Relaxed structures: amorphous SiO2/HfO2 with an oxide layer of 75% W and 25% Ga

Each slab has the added oxide between SiO2 below and HfO2 above. Learned potentials melted, quenched and relaxed it. DFT then relaxed only its middle, for up to 12 steps.

A slab (Ga2Hf24O117Si24W6), relaxed in r2SCAN:
173
Lattice="10.5 0 0 0 10.5 0 0 0 30" pbc="T T F"
O 2.104 0.169 5.236
O 1.002 2.716 5.173
O 2.278 7.878 5.195
O 9.487 4.816 5.291
O 1.642 5.239 5.302
O 3.65 2.209 5.439
O 10.461 9.365 5.498
Si 0.465 4.179 5.716
Si 2.14 1.703 5.788
Si 1.547 9.244 5.777
O 7.857 9.764 5.844
O 6.905 5.936 5.939
O 4.192 6.049 5.881
Si 2.596 6.413 5.9
O 9.032 7.354 5.881
O 5.622 3.816 6.037
O 6.033 1.217 6.21
Si 8.516 5.862 6.152
Si 9.152 8.893 6.31
Si 4.952 2.414 6.386
Si 5.515 5.344 6.553
Si 6.982 0.121 6.912
O 0.287 3.91 7.306
O 2.01 1.713 7.424
O 1.738 9.137 7.381
O 2.138 6.531 7.455
O 8.753 5.523 7.716
O 6.092 9.52 7.742
O 8.085 0.843 7.896
O 4.447 2.524 7.937
O 9.304 9.105 7.945
O 5.449 5.414 8.189
O 3.814 0.083 8.304
Si 2.284 7.912 8.277
Si 9.769 4.477 8.406
Si 3.244 1.565 8.466
O 3.886 8.082 8.526
Si 4.805 9.402 8.713
Si 8.973 10.391 8.901
O 8.826 3.371 9.137
O 0.217 5.138 9.502
O 1.309 7.883 9.534
O 10.306 0.459 9.705
Si 5.377 5.231 9.806
O 2.906 1.803 10.005
O 5.268 9.557 10.238
O 8.002 10.159 10.198
O 4.044 4.387 10.268
O 6.765 4.554 10.353
Si 8.087 3.636 10.563
O 5.174 6.651 10.585
O 7.572 2.2 11.13
Si 0.165 5.112 11.109
Si 1.197 7.812 11.149
Si 0.18 0.224 11.292
Si 7.79 0.64 11.479
O 9.276 4.308 11.502
O 0.135 6.659 11.542
O 2.755 7.635 11.519
Si 2.918 1.509 11.599
O 1.598 4.503 11.581
O 0.557 9.215 11.612
Si 3.219 4.365 11.691
Si 5.149 9.788 11.828
O 1.346 1.168 11.879
Si 4.216 7.046 11.859
O 3.883 0.292 12.054
O 9.32 0.629 12.216
O 6.542 0.025 12.303
O 3.397 2.874 12.336
O 4.97 8.335 12.544
O 3.882 5.588 12.565
O 1.204 7.338 13.75
Ga 9.631 1.134 14.226
O 7.899 1.816 14.355
O 0.324 2.503 14.487
O 9.902 9.996 14.78
O 3.513 7.139 15.11
O 1.005 5.08 15.318
W 1.706 6.783 15.28
O 5.072 1.204 15.519
O 7.79 5.284 15.635
W 6.796 1.514 15.792
W 1.404 3.137 15.863
O 3.062 3.916 15.983
O 2.19 1.523 16.195
O 6.114 7.846 16.187
O 0.824 7.929 16.347
Ga 9.792 9.008 16.263
O 7.433 0.025 16.542
O 3.783 9.346 16.569
O 8.607 7.654 16.685
W 7.343 6.355 16.869
W 4.406 7.673 16.863
O 6.92 2.766 16.989
O 5.442 5.769 16.998
Hf 3.758 0.743 17.324
O 0.476 3.26 17.36
O 2.983 6.424 17.386
Hf 3.987 4.59 17.693
O 4.411 2.591 17.808
O 9.633 10.004 17.818
O 5.534 0.422 18.539
O 7.7 5.516 18.468
O 4.819 7.976 18.592
Hf 7.656 10.203 18.579
O 0.647 5.704 18.79
O 2.463 0.67 18.887
O 1.991 8.579 18.889
O 2.592 4.032 19.074
O 7.697 1.618 19.221
Hf 5.779 2.407 19.338
O 7.321 8.349 19.259
Hf 0.558 10.083 19.36
Hf 0.6 3.568 19.474
O 5.233 4.425 19.48
O 0.016 1.666 19.659
W 1.532 6.979 19.666
O 10.412 8.205 19.949
O 3.284 6.324 20.159
O 9.06 10.276 20.332
O 9.31 3.753 20.404
Hf 7.632 5.055 20.495
Hf 5.424 8.322 20.514
O 4.296 2.392 20.733
Hf 3.466 4.356 20.844
Hf 3.058 0.761 20.852
Hf 8.777 1.8 20.855
O 8.926 6.366 20.928
Hf 8.595 8.271 20.885
O 4.101 9.7 20.951
O 6.937 3.042 21.128
O 1.687 3.203 21.194
O 6.314 6.586 21.214
O 6.728 9.678 21.231
O 1.325 10.276 21.232
O 1.114 6.473 21.324
O 7.94 1.269 22.85
O 2.693 1.273 22.862
O 2.696 4.771 22.868
O 7.943 4.776 22.852
O 2.693 8.266 22.861
O 7.941 8.268 22.856
O 5.413 1.262 23.05
O 0.168 8.27 23.05
O 0.169 1.272 23.051
O 0.17 4.768 23.056
O 5.418 4.765 23.059
O 5.417 8.262 23.056
Hf 6.529 3.014 23.334
Hf 1.287 6.519 23.347
Hf 6.535 6.515 23.344
Hf 1.284 10.019 23.341
Hf 6.531 10.014 23.339
Hf 1.286 3.02 23.35
Hf 3.949 1.261 24.447
Hf 9.196 1.268 24.435
Hf 9.197 4.768 24.439
Hf 3.949 8.26 24.447
Hf 9.199 8.269 24.438
Hf 3.952 4.762 24.452
O 2.657 3.013 24.825
O 7.904 3.021 24.801
O 2.657 6.521 24.824
O 7.906 6.52 24.818
O 2.657 10.018 24.813
O 7.905 10.024 24.808
O 5.101 3.008 24.869
O 10.345 3.017 24.871
O 5.101 6.51 24.874
O 10.346 6.521 24.865
O 5.1 10.011 24.872
O 10.346 10.019 24.864

A slab (Ga2Hf24O117Si24W6), relaxed in r2SCAN:
173
Lattice="10.5 0 0 0 10.5 0 0 0 30" pbc="T T F"
O 3.56 4.599 5.113
O 1.228 3.155 5.316
O 5.62 2.829 5.44
O 6.222 5.467 5.368
O 1.014 5.761 5.466
O 0.452 0.403 5.711
O 6.392 0.08 5.824
Si 5.069 4.354 5.76
Si 2.032 4.522 5.765
O 8.871 6.285 5.781
O 6.923 8.059 5.889
O 0.21 8.219 5.971
Si 7.275 6.494 6.122
Si 0.953 1.858 6.277
Si 10.4 6.647 6.268
Si 6.131 1.59 6.392
Si 10.399 9.663 6.644
Si 7.186 9.444 6.703
O 8.786 9.761 6.814
O 2.431 1.623 6.887
O 7.603 1.926 6.951
O 10.278 2.245 7.331
O 4.848 4.446 7.367
O 2.263 4.556 7.377
O 5.017 1.381 7.545
O 8.531 4.134 7.707
O 7.056 6.276 7.714
Si 8.781 2.547 7.839
O 0.083 6.417 7.878
Si 3.51 1.493 8.079
O 0.661 9.747 8.089
O 6.623 9.384 8.239
Si 3.548 4.322 8.336
Si 7.683 5.137 8.645
O 3.064 0.186 8.888
O 3.448 2.837 8.983
O 9.157 8.106 9.189
Si 9.989 6.69 9.335
O 8.681 2.159 9.363
Si 7.776 8.98 9.444
Si 1.494 10.269 9.375
O 3.339 5.423 9.522
O 6.577 4.487 9.643
O 8.804 5.671 9.7
O 0.506 0.959 9.917
O 8.463 10.274 10.146
O 0.809 6.376 10.238
Si 9.414 1.078 10.282
O 6.816 8.145 10.399
O 1.538 9.195 10.596
Si 2.185 5.638 10.715
O 1.914 4.117 11.223
Si 6.32 4.534 11.278
Ga 3.354 3.135 11.541
O 5.05 3.59 11.579
O 9.279 1.725 11.742
O 5.947 6.081 11.7
Si 6.837 7.412 11.822
O 2.818 6.478 11.942
O 7.608 4.058 12.108
Si 1.02 9.035 12.147
O 8.297 6.998 12.276
O 0.138 7.706 12.432
O 3.056 1.629 12.453
O 0.15 10.308 12.581
O 6.515 8.553 12.898
O 2.266 8.759 13.122
Si 9.466 7.094 13.328
Si 2.855 7.238 13.387
O 4.72 10.283 13.437
W 9.454 1.071 13.469
O 7.887 0.473 13.721
Si 3.777 1.026 13.743
Ga 8.477 4.259 13.665
O 4.388 7.578 13.771
Si 5.333 8.877 13.912
O 9.589 5.653 13.981
O 9.489 2.747 14.122
O 4.687 2.193 14.487
O 9.22 8.239 14.548
O 2.187 6.432 14.605
O 2.669 0.546 14.866
O 7.038 4.044 14.888
O 10.291 0.216 15.049
O 5.825 8.949 15.46
W 5.898 2.929 15.682
W 9.885 9.195 15.964
O 5.996 6.402 16.182
O 3.422 8.181 16.28
O 6.831 1.689 16.369
O 0.475 7.906 16.496
Hf 2.072 6.559 16.639
W 2.518 0.762 16.694
W 5.13 7.752 16.749
O 2.306 2.442 16.754
O 4.946 3.72 16.987
O 1.072 4.926 17.028
O 8.479 9.53 16.991
O 4.177 0.275 17.21
O 0.988 10.304 17.197
O 3.966 6.274 17.736
O 5.689 8.457 18.397
Hf 4.691 4.679 18.813
O 1.602 6.72 18.753
O 6.678 3.47 18.897
O 9.393 3.597 18.921
O 9.702 0.839 18.981
O 2.598 1.021 19
Hf 0.809 4.838 18.954
O 6.507 5.873 19.034
O 9.351 5.98 19.008
O 9.839 8.835 19.035
O 2.699 8.992 19.039
O 6.28 0.541 19.058
O 2.761 4.071 19.106
Hf 8.128 10.062 19.094
Hf 4.375 10.136 19.239
Hf 0.954 10.031 19.381
W 7.986 4.688 19.567
Hf 6.252 2.051 20.449
Hf 2.738 2.445 20.439
O 4.649 3.298 20.427
Hf 2.626 7.417 20.379
Hf 6.073 7.387 20.426
O 7.778 8.512 20.37
Hf 9.742 2.161 20.488
O 0.889 3.314 20.494
Hf 9.787 7.403 20.456
O 4.375 6.056 20.676
O 4.536 8.636 20.674
O 8.007 0.813 20.888
O 4.444 0.869 20.887
O 0.871 6.006 20.937
O 0.984 8.581 20.866
O 0.883 0.833 20.959
O 7.98 3.446 20.975
O 7.95 5.992 20.989
O 2.679 1.951 22.572
O 6.181 1.955 22.57
O 9.673 1.958 22.574
O 2.695 7.2 22.566
O 6.188 7.204 22.566
O 9.681 7.205 22.572
O 2.687 4.673 22.765
O 6.187 4.676 22.768
O 9.687 4.679 22.775
O 2.684 9.925 22.761
O 6.188 9.928 22.76
O 9.686 9.928 22.764
Hf 4.435 0.542 23.05
Hf 0.935 0.541 23.055
Hf 7.935 0.547 23.053
Hf 0.94 5.789 23.055
Hf 4.439 5.792 23.052
Hf 7.936 5.795 23.058
Hf 6.188 8.457 24.15
Hf 2.685 3.205 24.158
Hf 6.184 3.205 24.158
Hf 9.683 3.206 24.162
Hf 2.689 8.454 24.15
Hf 9.687 8.458 24.155
O 0.929 1.909 24.528
O 4.434 1.911 24.525
O 7.928 1.913 24.53
O 0.944 7.16 24.522
O 4.443 7.162 24.523
O 7.933 7.164 24.53
O 0.939 4.351 24.587
O 4.433 4.355 24.583
O 7.934 4.356 24.587
O 0.937 9.6 24.581
O 4.436 9.604 24.575
O 7.939 9.607 24.578

A slab (Ga2Hf24O117Si24W6), relaxed in r2SCAN:
173
Lattice="10.5 0 0 0 10.5 0 0 0 30" pbc="T T F"
O 8.038 7.598 5.138
O 1.297 8.131 5.223
O 9.515 9.741 5.161
O 1.614 5.299 5.341
O 1.598 0.231 5.388
O 8.597 4.931 5.524
O 2.584 2.646 5.638
O 6.602 9.758 5.617
Si 0.568 9.525 5.721
Si 8.099 9.102 5.768
O 4.185 0.449 6.099
O 0.085 3.268 6.136
Si 1.607 3.85 6.145
Si 8.619 6.443 6.102
Si 1.216 6.733 6.064
Si 2.69 1.112 6.221
O 10.165 6.702 6.504
Si 9.147 3.828 6.599
O 7.977 2.748 6.765
Si 5.559 10.349 6.757
O 0.426 9.484 7.347
O 2.138 6.81 7.399
O 8.351 9.051 7.38
O 6.371 1.012 7.504
O 7.773 6.522 7.475
O 2.039 4.202 7.664
O 2.243 1.185 7.79
O 9.152 0.88 7.965
Si 7.746 1.691 7.961
O 5.19 9.317 7.989
O 9.245 4.48 8.107
Si 9.56 9.828 8.135
Si 2.451 5.575 8.412
O 6.657 4.666 8.734
Si 8.066 5.465 8.655
O 4.051 5.562 8.657
Si 2.14 0.658 9.358
O 7.425 2.144 9.494
Si 5.239 4.747 9.473
Si 4.73 9.657 9.52
O 3.162 9.939 9.46
O 9.12 9.48 9.648
O 1.486 5.844 9.65
O 4.966 3.172 9.833
O 8.701 6.227 9.935
O 0.83 10.408 10.034
O 5.454 0.486 10.1
O 2.532 1.911 10.309
Si 6.024 1.987 10.321
O 4.83 8.425 10.581
O 5.632 5.604 10.777
Si 10.101 9.683 10.903
Si 1.657 5.731 11.244
Si 9.249 6.646 11.411
O 2.305 4.298 11.531
O 2.824 6.819 11.601
O 9.842 8.184 11.554
Si 2.51 2.719 11.722
O 0.127 5.833 11.829
O 6.307 2.186 11.903
Si 4.152 7.734 11.886
O 9.861 0.242 12.107
Si 6.285 5.801 12.253
O 7.895 6.224 12.299
O 1.189 2.186 12.468
O 3.855 2.585 12.606
O 5.355 7.042 12.745
O 3.52 8.803 12.977
Si 0.011 1.335 13.115
Si 5.4 2.884 13.082
O 5.889 4.458 13.065
O 9.319 2.365 13.61
O 0.979 8.525 14.052
O 0.666 0.638 14.427
O 5.609 2.316 14.565
O 2.643 6.411 14.595
W 2.76 8.096 14.557
O 8.925 9.836 14.892
W 9.143 3.601 15.014
O 0.033 4.565 15.071
O 7.713 4.676 15.136
O 4.627 8.113 15.287
W 0.04 9.594 15.354
O 6.15 10.375 15.641
O 7.21 7.309 16.118
O 2.331 8.949 16.129
O 10.025 7.867 16.235
W 6.013 8.705 16.27
Hf 5.341 1.653 16.459
O 8.998 2.767 16.583
O 3.686 3.284 16.586
O 0.313 10.278 17.04
O 3.55 0.84 17.081
Hf 6.939 5.06 17.102
O 1.057 2.384 17.322
O 6.269 3.207 17.373
O 7.797 9.27 17.509
W 8.879 7.763 17.628
O 8.632 5.957 17.752
O 5.218 8.922 17.829
O 5.608 6.145 17.919
Hf 2.186 10.037 17.893
W 2.734 2.751 17.963
O 6.348 0.897 18.224
Ga 9.948 2.597 18.188
O 2.188 4.216 18.929
O 10.071 8.112 18.918
O 2.573 8.522 19.037
O 4.234 2.539 19.118
O 9.058 1.37 19.161
O 9.956 4.157 19.181
O 2.219 1.089 19.257
O 7.049 4.478 19.401
Hf 6.494 9.689 19.424
O 7.661 7.816 19.456
Hf 6.244 2.455 19.557
Hf 6.103 6.444 19.837
O 5.214 8.256 20.312
O 5.353 0.496 20.433
Hf 0.985 4.572 20.577
O 4.409 5.859 20.643
Hf 8.587 4.475 20.82
Hf 3.261 7.93 20.774
Hf 3.572 1.198 20.869
O 9.967 6.034 20.933
Hf 9.223 8.143 20.89
Hf 9.441 1.098 21.061
O 7.769 9.827 21.112
O 10.312 9.773 21.112
O 7.679 2.59 21.197
O 5.105 2.826 21.322
O 10.28 3.001 21.327
O 2.429 3.079 21.325
Ga 4.005 4.234 21.266
O 2.053 6.267 21.341
O 7.399 6.131 21.408
O 2.751 9.832 21.389
O 3.479 1.05 23.004
O 8.729 1.05 23.008
O 3.477 4.55 23.006
O 8.729 4.549 23.01
O 3.479 8.05 23.002
O 8.731 8.048 23.008
O 0.951 1.05 23.196
O 6.201 1.05 23.2
O 6.199 4.548 23.2
O 0.949 4.55 23.2
O 6.203 8.048 23.199
O 0.95 8.05 23.199
Hf 2.065 2.801 23.487
Hf 7.317 2.8 23.492
Hf 2.064 6.301 23.486
Hf 7.316 6.298 23.49
Hf 2.066 9.8 23.485
Hf 7.317 9.799 23.49
Hf 4.729 1.048 24.59
Hf 9.982 1.048 24.591
Hf 4.728 4.547 24.59
Hf 9.979 4.549 24.594
Hf 4.729 8.048 24.587
Hf 9.98 8.049 24.592
O 0.627 2.798 25.014
O 3.434 2.801 24.962
O 5.876 2.799 25.017
O 8.685 2.801 24.967
O 0.626 6.3 25.015
O 3.433 6.304 24.961
O 5.874 6.297 25.012
O 8.684 6.301 24.966
O 0.628 9.8 25.012
O 3.435 9.803 24.959
O 5.876 9.798 25.012
O 8.685 9.802 24.965

A slab (Ga2Hf24O117Si24W6), relaxed in r2SCAN:
173
Lattice="10.5 0 0 0 10.5 0 0 0 30" pbc="T T F"
O 6.117 7.909 5.142
O 3.55 8.438 5.08
O 8.722 7.001 5.313
O 0.806 8.001 5.275
O 2.307 5.9 5.522
O 5.354 0.035 5.739
Si 2.321 7.546 5.702
O 6.654 5.325 5.783
Si 4.986 8.916 5.767
Si 7.18 6.887 5.873
O 6.625 2.439 6.144
Si 10.06 7.42 6.179
O 7.717 10.283 6.608
Si 6.469 0.862 6.664
O 0.992 3.598 6.715
Si 6.401 3.985 6.725
Si 1.484 5.181 6.77
O 0.138 6.085 6.94
O 9.618 8.591 7.231
O 4.889 4.062 7.295
O 2.421 7.739 7.317
O 7.299 7.582 7.358
O 4.834 8.659 7.373
Si 8.091 9.01 7.595
O 7.447 4.266 7.925
O 2.571 5.163 7.996
Si 1.266 2.675 8.05
O 0.709 1.144 8.163
O 2.889 2.609 8.241
Si 3.432 8.661 8.168
O 2.777 10.134 8.16
O 6.251 1.048 8.289
Si 3.678 4.028 8.361
Si 1.538 0.072 9.056
O 7.76 9.498 9.091
O 0.61 3.474 9.315
O 0.681 9.235 9.319
Si 7.064 5.04 9.425
Si 6.798 0.222 9.573
O 5.829 6.165 9.575
O 3.764 7.945 9.577
O 4.175 4.041 9.85
O 8.402 5.844 9.819
O 5.446 10.225 10.304
O 2.132 0.569 10.51
Si 4.73 7.001 10.488
O 6.773 3.955 10.62
O 7.666 1.006 10.695
O 10.349 7.234 10.745
Si 0.407 8.706 10.82
Si 0.586 3.535 10.932
Si 9.316 6.068 11.132
Si 3.575 4.406 11.302
O 3.759 6.014 11.345
O 10.106 4.7 11.443
O 10.485 2.134 11.468
O 2.08 3.853 11.497
O 9.978 9.878 11.461
O 5.396 7.996 11.614
O 1.79 8.75 11.679
Si 5.297 9.607 11.796
Si 2.351 10.253 11.93
Si 6.234 3.725 12.15
Si 10.313 0.752 12.273
Si 7.498 0.963 12.325
O 4.613 3.67 12.289
O 8.525 6.559 12.447
O 3.883 10.151 12.406
O 6.827 2.353 12.718
O 6.528 10.197 12.69
O 1.297 0.495 12.978
O 8.928 0.883 13.121
O 6.699 4.929 13.11
W 7.827 5.999 14.16
O 1.555 4.775 14.632
O 8.64 7.728 14.748
O 8.942 4.886 14.754
O 2.749 7.443 14.754
O 5.795 2.654 15.127
O 0.636 9.46 15.27
O 2.252 2.159 15.441
O 6.555 6.116 15.462
Ga 1.687 0.474 15.893
W 2.273 3.929 15.916
W 9.562 8.801 15.9
O 3.231 10.019 16.003
W 3.099 8.208 16.235
O 8.451 2.498 16.302
O 3.874 4.703 16.333
O 8.684 10.283 16.318
W 6.666 2.617 16.58
Ga 5.317 5.794 16.83
O 4.663 7.54 16.807
O 1.208 4.117 17.332
O 0.67 0.749 17.388
O 6.297 1.076 17.408
O 6.347 4.236 17.446
O 9.85 7.936 17.352
O 1.878 7.744 17.458
Hf 9.238 1.26 17.736
O 7.13 7.992 17.949
O 5.321 6.061 18.909
O 8.392 10.474 19.037
O 10.394 2.344 19.132
O 7.844 2.556 19.113
O 2.503 5.833 19.237
O 0.005 5.886 19.22
O 2.83 9.777 19.191
O 2.503 2.474 19.298
O 5.316 2.529 19.368
Hf 1.132 7.581 19.4
O 0.285 9.446 19.42
O 5.656 9.406 19.433
Hf 1.228 4.173 19.453
W 6.455 7.608 19.468
Hf 1.369 0.687 19.566
Hf 6.447 0.807 19.564
Hf 6.459 4.234 19.621
O 7.648 5.989 19.607
Hf 9.237 9.576 20.748
Hf 9.112 2.433 20.811
Hf 3.847 2.5 20.802
Hf 9.234 5.87 20.807
Hf 3.738 5.977 20.763
Hf 3.942 9.488 20.764
O 4.946 7.612 20.874
O 7.576 8.118 20.927
O 4.979 0.74 21.023
O 10.287 4.12 20.982
O 4.977 4.37 20.977
O 10.121 7.671 20.975
O 10.325 0.775 21.099
O 2.387 7.731 21.113
O 7.724 4.102 21.244
O 2.435 4.222 21.229
O 2.493 0.759 21.279
O 7.678 0.805 21.254
O 3.563 2.504 22.896
O 8.812 2.501 22.894
O 3.564 5.992 22.895
O 8.812 5.998 22.894
O 3.566 9.493 22.89
O 8.819 9.495 22.894
O 1.033 2.496 23.085
O 6.284 2.498 23.088
O 1.034 5.995 23.085
O 6.285 5.996 23.091
O 1.038 9.496 23.093
O 6.289 9.494 23.083
Hf 2.15 0.748 23.375
Hf 7.402 0.748 23.371
Hf 2.153 4.247 23.377
Hf 7.402 4.247 23.377
Hf 2.153 7.745 23.372
Hf 7.405 7.745 23.376
Hf 4.815 2.496 24.481
Hf 10.064 2.496 24.479
Hf 4.816 5.994 24.482
Hf 10.066 5.995 24.48
Hf 4.818 9.493 24.474
Hf 10.065 9.495 24.482
O 3.519 0.748 24.846
O 8.766 0.75 24.847
O 3.522 7.746 24.845
O 0.709 0.748 24.904
O 5.96 0.743 24.896
O 0.713 4.244 24.902
O 5.964 4.243 24.906
O 3.52 4.253 24.855
O 8.771 4.253 24.852
O 0.715 7.743 24.902
O 5.965 7.748 24.903
O 8.773 7.748 24.852

A slab (Ga2Hf24O117Si24W6), relaxed in r2SCAN:
173
Lattice="10.5 0 0 0 10.5 0 0 0 30" pbc="T T F"
O 10.174 3.996 5.102
O 0.719 6.55 5.17
O 10.313 9.225 5.262
O 7.575 3.194 5.404
O 9.475 1.37 5.493
O 2.319 4.42 5.48
O 6.128 1.006 5.58
Si 0.816 5 5.734
Si 9.132 2.937 5.81
O 4.923 3.544 5.754
Si 0.765 8.012 5.873
O 2.261 8.677 5.933
O 4.152 6.164 6.022
Si 10.264 0.127 6.147
Si 6.217 2.586 6.081
O 5.412 8.695 6.156
O 3.888 0.28 6.333
Si 3.755 4.588 6.253
O 1.303 0.606 6.363
Si 5.433 10.312 6.474
Si 2.505 10.096 6.735
Si 4.936 7.294 6.899
O 0.504 5.069 7.332
O 6.242 6.45 7.346
O 9.269 3.171 7.414
O 0.287 7.834 7.418
O 9.679 10.195 7.609
O 6.409 2.52 7.706
O 3.454 4.271 7.817
O 8.171 8.088 7.767
O 6.099 10.469 7.957
Si 9.75 4.507 8.199
O 4.032 7.667 8.203
Si 9.619 8.668 8.167
O 8.523 5.543 8.326
Si 7.463 6.754 8.339
O 2.544 9.824 8.328
Si 6.594 1.3 8.767
Si 3.315 8.716 9.21
O 8.115 1.174 9.355
Si 3.197 4.115 9.385
O 2.104 2.898 9.715
O 10.232 4.155 9.684
O 9.81 8.418 9.739
O 6.839 7.045 9.793
O 5.669 1.534 10.068
O 4.664 4.089 10.116
O 2.488 5.386 10.122
O 2.213 8.078 10.199
O 4.426 9.404 10.167
Si 0.691 3.18 10.551
Si 8.774 1.148 10.855
O 10.236 1.894 10.896
Si 9.48 8.65 11.306
Si 6.831 7.046 11.406
O 8.896 10.141 11.41
Si 6.005 1.596 11.658
Si 5.087 4.416 11.669
Si 2.27 5.215 11.739
O 7.62 1.747 11.837
O 6.283 5.539 11.813
O 8.357 7.551 11.82
Si 1.918 8.122 11.791
Si 4.685 9.319 11.764
O 1.181 4 11.887
O 5.761 8.119 12.01
O 0.422 8.695 12.074
O 5.317 0.239 12.278
O 5.451 2.969 12.319
O 3.72 4.901 12.409
O 1.797 6.612 12.354
O 3.214 8.932 12.446
O 3.421 1.101 14.639
O 10.352 7.007 14.905
O 10.454 3.101 15.021
O 2.748 7 15.079
O 3.172 3.804 15.253
O 5.118 5.708 15.299
O 5.173 9.246 15.448
O 8.102 9.165 15.753
Ga 3.639 8.419 15.851
W 3.55 2.116 15.981
W 3.651 5.448 16.12
W 0.956 7.139 16.171
O 5.385 2.398 16.257
O 1.868 9.047 16.314
O 8.373 2.219 16.412
W 10.235 2.657 16.641
O 1.569 5.509 16.605
W 6.63 9.308 16.602
O 1.683 2.034 16.737
O 3.891 7.253 17.291
O 6.6 0.399 17.428
O 3.639 0.808 17.41
O 10.236 0.884 17.542
W 6.882 2.524 17.466
O 7.024 4.213 17.469
Hf 1.637 0.039 17.635
O 10.011 4.112 17.642
O 4.077 4.503 17.593
O 10.453 7.502 17.644
O 6.481 7.956 17.761
O 5.569 2.502 19.05
O 8.015 2.132 19.06
Hf 4.844 7.497 19.151
O 0.382 9.654 19.181
O 2.81 9.856 19.161
O 5.868 5.777 19.257
O 8.795 5.996 19.447
O 8.309 9.517 19.399
O 3.032 2.547 19.491
O 3.354 6.061 19.508
Hf 9.577 7.896 19.487
O 5.315 9.489 19.491
Hf 4.335 0.77 19.608
Ga 9.708 4.328 19.622
Hf 9.617 0.752 19.671
O 10.482 2.589 19.681
Hf 4.409 4.264 19.661
O 0.768 4.662 20.586
O 0.679 7.66 20.679
Hf 7.191 5.922 20.811
Hf 7.024 2.478 20.874
Hf 1.641 2.652 20.888
O 6.006 7.617 20.939
Hf 1.796 9.521 20.875
Hf 6.903 9.464 20.879
O 5.875 0.824 21.035
Hf 2.04 6.162 20.956
O 0.676 0.749 21.088
O 5.905 4.163 21.1
O 8.479 4.121 21.187
O 3.214 0.679 21.327
O 8.416 0.82 21.34
O 8.462 7.784 21.311
O 3.167 7.926 21.337
O 3.161 4.289 21.37
O 2.045 2.531 22.982
O 7.296 2.533 22.986
O 2.036 6.017 22.984
O 7.286 6.017 22.986
O 2.043 9.521 22.983
O 7.295 9.521 22.984
O 4.57 2.526 23.179
O 9.819 2.523 23.176
O 4.562 6.025 23.185
O 9.813 6.019 23.181
O 4.566 9.522 23.18
O 9.82 9.518 23.173
Hf 3.455 0.776 23.468
Hf 8.706 0.77 23.466
Hf 3.449 4.274 23.471
Hf 8.696 4.27 23.472
Hf 3.449 7.773 23.472
Hf 8.701 7.769 23.469
Hf 0.787 2.522 24.564
Hf 6.038 2.526 24.569
Hf 0.782 6.018 24.568
Hf 6.033 6.023 24.572
Hf 0.786 9.518 24.564
Hf 6.036 9.522 24.566
O 2.077 0.774 24.933
O 7.329 0.775 24.933
O 2.073 4.271 24.942
O 7.323 4.274 24.947
O 2.074 7.771 24.939
O 7.326 7.771 24.937
O 4.889 0.774 24.994
O 10.138 0.768 24.991
O 4.882 4.274 25
O 10.132 4.269 24.998
O 4.884 7.777 25.002
O 10.134 7.771 24.996
